Relaxed point defects in Ta48SbGe15 (P1)

Each is one defect in a periodic cell, named by the atoms that it adds and removes. Nearby atoms may have rearranged, and its site needn't be the most stable one. Unless it was free, the lattice is the bulk crystal's, which may come from another functional.

Ge in place of one Ta atom (Ge16SbTa47), relaxed in r2SCAN:
64
Lattice="0 0 10.4967 0 -10.2546 -5.2484 10.2546 0 5.2484" pbc="T T T"
Ta 2.736 -9.238 -2.781
Ge 0.48 -7.988 -2.449
Ta 5.508 -9.632 -1.232
Ge 2.85 -9.802 -0.171
Ge 2.36 -5.685 -0.107
Ta 1.046 -7.879 0.161
Ta 4.143 -7.582 0.179
Ta 0.403 -4.48 1.203
Ta 3.46 -3.584 1.16
Ta 1.7 -1.529 1.174
Ta 9.612 -9.865 1.391
Ta 5.758 -5.517 1.39
Ta 6.684 -8.555 1.497
Ta 8.706 -6.808 1.504
Ta 2.759 -9.221 2.47
Ta 2.369 -6.177 2.503
Ge 5.589 -2.85 2.458
Ge 0.475 -7.988 2.802
Ge 4.654 -7.385 2.819
Ta 7.846 -4.081 2.765
Ta 1.52 -3.437 3.766
Ta 3.562 -1.705 3.767
Ta 4.486 -4.745 3.864
Ta 0.62 -0.39 3.862
Ta 5.531 -9.58 4.034
Ta 9.902 -5.738 3.997
Ta 8.573 -8.695 4.112
Ta 6.83 -6.668 4.106
Ge 2.86 -9.782 5.071
Ge 2.243 -5.586 5.087
Ta 6.17 -2.744 5.092
Ta 9.204 -2.364 5.062
Ta 1.043 -7.883 5.401
Ta 4.078 -7.491 5.42
Ge 8.002 -4.646 5.403
Ge 7.392 -0.466 5.435
Ta 3.457 -3.585 6.379
Ta 1.671 -1.554 6.361
Ta 0.359 -4.462 6.508
Ta 4.746 -0.648 6.49
Ta 9.616 -9.852 6.632
Ta 5.786 -5.523 6.645
Ta 6.691 -8.544 6.733
Ta 8.737 -6.806 6.708
Ta 2.39 -6.157 7.718
Ge 5.627 -2.894 7.691
Ge 9.772 -2.261 7.672
Ta 7.912 -4.104 8.018
Ta 7.495 -1.038 8.038
Ge 4.647 -7.411 8.051
Sb 1.599 -3.369 9.039
Ta 3.693 -1.645 8.999
Ta 4.533 -4.778 9.118
Ta 0.629 -0.371 9.093
Ta 9.873 -5.767 9.269
Ta 8.565 -8.704 9.36
Ta 6.821 -6.696 9.35
Ta 6.15 -2.724 10.347
Ta 9.206 -2.404 10.306
Ge 7.968 -4.664 10.662
Ge 7.405 -0.462 10.673
Ta 4.751 -0.618 11.735
Ge 9.682 -2.199 12.888
Ta 7.458 -1.005 13.286

Ge in place of one Sb atom (Ge16Ta48), relaxed in r2SCAN:
64
Lattice="0 0 10.4967 0 -10.2546 -5.2484 10.2546 0 5.2484" pbc="T T T"
Ta 2.746 -9.222 -2.785
Ge 0.476 -7.988 -2.45
Ta 5.512 -9.62 -1.236
Ge 2.86 -9.781 -0.179
Ge 2.269 -5.603 -0.179
Ta 1.035 -7.874 0.155
Ta 4.095 -7.51 0.155
Ta 3.438 -3.579 1.135
Ta 1.691 -1.549 1.136
Ta 0.384 -4.492 1.231
Ta 9.62 -9.872 1.388
Ta 5.764 -5.512 1.388
Ta 6.676 -8.566 1.483
Ta 8.707 -6.818 1.484
Ge 5.603 -2.86 2.445
Ta 2.746 -9.221 2.464
Ta 2.382 -6.162 2.464
Ge 0.476 -7.987 2.799
Ge 4.653 -7.396 2.798
Ta 7.874 -4.094 2.779
Ta 1.55 -3.438 3.76
Ta 3.58 -1.69 3.76
Ta 4.493 -4.745 3.855
Ta 0.637 -0.384 3.855
Ta 5.512 -9.62 4.013
Ta 9.872 -5.764 4.012
Ta 8.566 -8.707 4.108
Ta 6.818 -6.677 4.108
Ge 2.86 -9.781 5.069
Ge 2.269 -5.603 5.07
Ta 6.162 -2.747 5.088
Ta 9.221 -2.383 5.088
Ta 1.035 -7.874 5.403
Ta 4.094 -7.51 5.403
Ge 7.987 -4.654 5.422
Ge 7.396 -0.476 5.423
Ta 3.439 -3.58 6.384
Ta 1.691 -1.549 6.384
Ta 0.384 -4.493 6.479
Ta 4.745 -0.637 6.479
Ta 9.62 -9.872 6.637
Ta 5.764 -5.511 6.637
Ta 6.677 -8.566 6.732
Ta 8.708 -6.818 6.732
Ta 2.383 -6.162 7.712
Ge 5.603 -2.86 7.693
Ge 9.781 -2.269 7.693
Ge 4.653 -7.396 8.046
Ta 7.874 -4.094 8.028
Ta 7.51 -1.035 8.028
Ta 1.55 -3.439 9.008
Ta 3.58 -1.691 9.008
Ta 4.493 -4.745 9.103
Ta 0.636 -0.384 9.103
Ta 9.872 -5.764 9.261
Ta 8.565 -8.707 9.356
Ta 6.818 -6.677 9.356
Ta 6.162 -2.746 10.337
Ta 9.221 -2.383 10.336
Ge 7.987 -4.653 10.671
Ge 7.396 -0.476 10.671
Ta 4.745 -0.636 11.728
Ge 9.781 -2.269 12.942
Ta 7.51 -1.035 13.276

One Ta vacancy (Ge15SbTa47), relaxed in r2SCAN:
63
Lattice="0 0 10.4967 0 -10.2546 -5.2484 10.2546 0 5.2484" pbc="T T T"
Sb 0.8 -8.15 -2.487
Ta 5.529 -9.625 -1.233
Ge 2.887 -9.704 -0.281
Ge 2.268 -5.611 -0.191
Ta 1.047 -7.875 0.248
Ta 4.132 -7.466 0.166
Ta 3.411 -3.571 1.144
Ta 0.386 -4.495 1.232
Ta 1.681 -1.54 1.152
Ta 9.555 -9.928 1.377
Ta 5.769 -5.507 1.397
Ta 6.674 -8.579 1.484
Ta 8.725 -6.833 1.511
Ge 5.593 -2.853 2.441
Ta 2.745 -9.22 2.481
Ta 2.388 -6.159 2.47
Ge 0.449 -7.988 2.807
Ge 4.662 -7.399 2.799
Ta 7.87 -4.096 2.784
Ta 1.563 -3.409 3.748
Ta 4.504 -4.744 3.849
Ta 3.583 -1.665 3.759
Ta 0.619 -0.446 3.922
Ta 5.504 -9.611 4.034
Ta 9.864 -5.781 4.011
Ta 8.597 -8.703 4.093
Ta 6.822 -6.698 4.126
Ge 2.263 -5.564 5.046
Ge 2.857 -9.75 5.135
Ta 6.148 -2.761 5.083
Ta 9.214 -2.391 5.09
Ta 1.049 -7.84 5.302
Ta 4.083 -7.461 5.384
Ge 7.984 -4.658 5.424
Ge 7.37 -0.505 5.43
Ta 3.437 -3.552 6.38
Ta 1.707 -1.491 6.401
Ta 0.399 -4.477 6.489
Ta 4.729 -0.622 6.491
Ta 9.622 -9.874 6.647
Ta 6.668 -8.556 6.739
Ta 8.701 -6.812 6.737
Ta 5.768 -5.516 6.658
Ta 2.474 -6.041 7.659
Ge 5.595 -2.849 7.695
Ge 9.759 -2.282 7.701
Ge 4.586 -7.493 8.014
Ta 7.857 -4.108 8.037
Ta 7.49 -1.043 8.064
Ta 1.559 -3.421 9.03
Ta 3.581 -1.655 9.015
Ta 4.51 -4.728 9.115
Ta 0.639 -0.371 9.134
Ta 6.794 -6.67 9.338
Ta 9.867 -5.75 9.259
Ta 8.534 -8.717 9.358
Ta 6.161 -2.743 10.339
Ta 9.201 -2.391 10.353
Ge 7.987 -4.671 10.684
Ge 7.387 -0.465 10.688
Ta 4.73 -0.6 11.778
Ge 9.797 -2.261 12.95
Ta 7.518 -1.044 13.275

One Ge vacancy (Ge14SbTa48), relaxed in r2SCAN:
63
Lattice="0 0 10.4967 0 -10.2546 -5.2484 10.2546 0 5.2484" pbc="T T T"
Ta 3.197 -9.01 -2.736
Sb 0.609 -7.973 -2.492
Ta 5.534 -9.612 -1.222
Ge 2.871 -9.753 -0.18
Ge 2.276 -5.59 -0.173
Ta 4.14 -7.464 0.087
Ta 1.063 -7.863 0.228
Ta 0.371 -4.503 1.236
Ta 3.413 -3.562 1.164
Ta 1.68 -1.525 1.158
Ta 9.573 -9.915 1.363
Ta 5.737 -5.51 1.4
Ta 6.675 -8.589 1.483
Ta 8.652 -6.819 1.467
Ta 2.733 -9.216 2.48
Ta 2.368 -6.155 2.481
Ge 5.588 -2.852 2.458
Ta 7.847 -4.116 2.75
Ge 0.433 -7.984 2.786
Ge 4.64 -7.41 2.772
Ta 1.545 -3.437 3.778
Ta 3.562 -1.669 3.756
Ta 4.495 -4.745 3.867
Ta 0.651 -0.408 3.87
Ta 5.503 -9.63 3.996
Ta 9.858 -5.718 4.02
Ta 8.555 -8.718 4.114
Ta 6.804 -6.705 4.11
Ge 2.849 -9.778 5.095
Ge 2.271 -5.598 5.092
Ta 6.14 -2.751 5.092
Ta 9.215 -2.419 5.091
Ta 1.041 -7.88 5.291
Ta 4.094 -7.509 5.378
Ge 7.924 -4.673 5.418
Ge 7.387 -0.507 5.418
Ta 3.439 -3.572 6.401
Ta 1.685 -1.541 6.379
Ta 0.378 -4.541 6.507
Ta 4.736 -0.636 6.487
Ta 9.621 -9.882 6.634
Ta 8.662 -6.822 6.727
Ta 5.706 -5.578 6.692
Ta 6.541 -8.54 6.781
Ge 5.6 -2.839 7.699
Ge 9.771 -2.284 7.704
Ta 2.705 -6.154 7.762
Ta 7.85 -4.106 8.018
Ta 7.51 -1.038 8.044
Ta 1.566 -3.445 9
Ta 3.568 -1.666 9.008
Ta 0.625 -0.394 9.109
Ta 4.528 -4.669 9.167
Ta 8.517 -8.705 9.339
Ta 6.633 -6.754 9.267
Ta 9.845 -5.765 9.258
Ta 9.197 -2.412 10.346
Ta 6.161 -2.722 10.355
Ge 7.921 -4.696 10.623
Ge 7.382 -0.445 10.698
Ta 4.749 -0.626 11.729
Ge 9.784 -2.298 12.942
Ta 7.522 -1.056 13.273

One Sb vacancy (Ge15Ta48), relaxed in r2SCAN:
63
Lattice="0 0 10.4967 0 -10.2546 -5.2484 10.2546 0 5.2484" pbc="T T T"
Ta 2.48 -9.118 -2.713
Ta 5.508 -9.639 -1.25
Ge 2.851 -9.78 -0.181
Ge 2.254 -5.62 -0.21
Ta 1.001 -7.902 0.121
Ta 4.086 -7.5 0.147
Ta 3.433 -3.575 1.129
Ta 0.387 -4.499 1.206
Ta 1.685 -1.533 1.171
Ta 9.634 -9.832 1.449
Ta 5.755 -5.506 1.387
Ta 6.66 -8.576 1.475
Ta 8.745 -6.858 1.501
Ta 2.376 -6.155 2.441
Ge 5.596 -2.839 2.443
Ta 2.763 -9.237 2.459
Ge 0.51 -7.995 2.836
Ge 4.651 -7.39 2.802
Ta 7.864 -4.088 2.779
Ta 3.561 -1.668 3.738
Ta 1.549 -3.447 3.757
Ta 4.491 -4.74 3.85
Ta 0.607 -0.443 3.896
Ta 5.508 -9.614 4.021
Ta 8.747 -8.641 4.011
Ta 9.889 -5.807 3.955
Ta 6.847 -6.697 4.095
Ge 2.83 -9.752 5.107
Ge 2.261 -5.609 5.056
Ta 6.165 -2.754 5.09
Ta 9.224 -2.384 5.084
Ta 4.1 -7.5 5.416
Ge 8.009 -4.67 5.411
Ge 7.415 -0.474 5.417
Ta 0.99 -7.832 5.55
Ta 3.431 -3.597 6.394
Ta 1.694 -1.555 6.4
Ta 0.379 -4.511 6.488
Ta 4.744 -0.645 6.472
Ta 5.774 -5.534 6.641
Ta 9.647 -9.869 6.653
Ta 6.701 -8.543 6.733
Ta 8.744 -6.814 6.738
Ta 2.381 -6.197 7.691
Ge 5.595 -2.86 7.703
Ge 9.769 -2.296 7.69
Ge 4.635 -7.443 8.043
Ta 7.86 -4.108 8.031
Ta 7.511 -1.035 8.025
Ta 1.556 -3.428 9.009
Ta 3.583 -1.67 9.036
Ta 4.492 -4.752 9.109
Ta 0.628 -0.385 9.126
Ta 6.812 -6.69 9.348
Ta 9.883 -5.759 9.262
Ta 8.572 -8.707 9.362
Ta 6.176 -2.717 10.347
Ta 9.203 -2.4 10.336
Ge 7.443 -0.417 10.633
Ge 7.986 -4.678 10.68
Ta 4.734 -0.581 11.76
Ge 9.784 -2.276 12.941
Ta 7.521 -1.021 13.245
